Relaxed structures: Li2ZnGeS4

The Li and Zn atoms of Li2ZnGeS4 were arranged in different patterns on the sites that they share. All patterns used one cell of 16 atoms with 6 of these sites, and the atoms and the lattice relaxed.

Li2ZnGeS4 (Fmm2), relaxed in PBEsol (VASP):
{"group": "Fmm2", "cell": {"a": 7.41, "b": 7.412, "c": 11.301}, "sites": [["Ge", "4a", 0, 0, 0.75], ["Li", "8b", 0.25, 0.25, 0], ["S", "8c", 0, 0.2407, 0.6317], ["S", "8d", 0.2408, 0, 0.8684], ["Zn", "4a", 0, 0, 0.25]]}
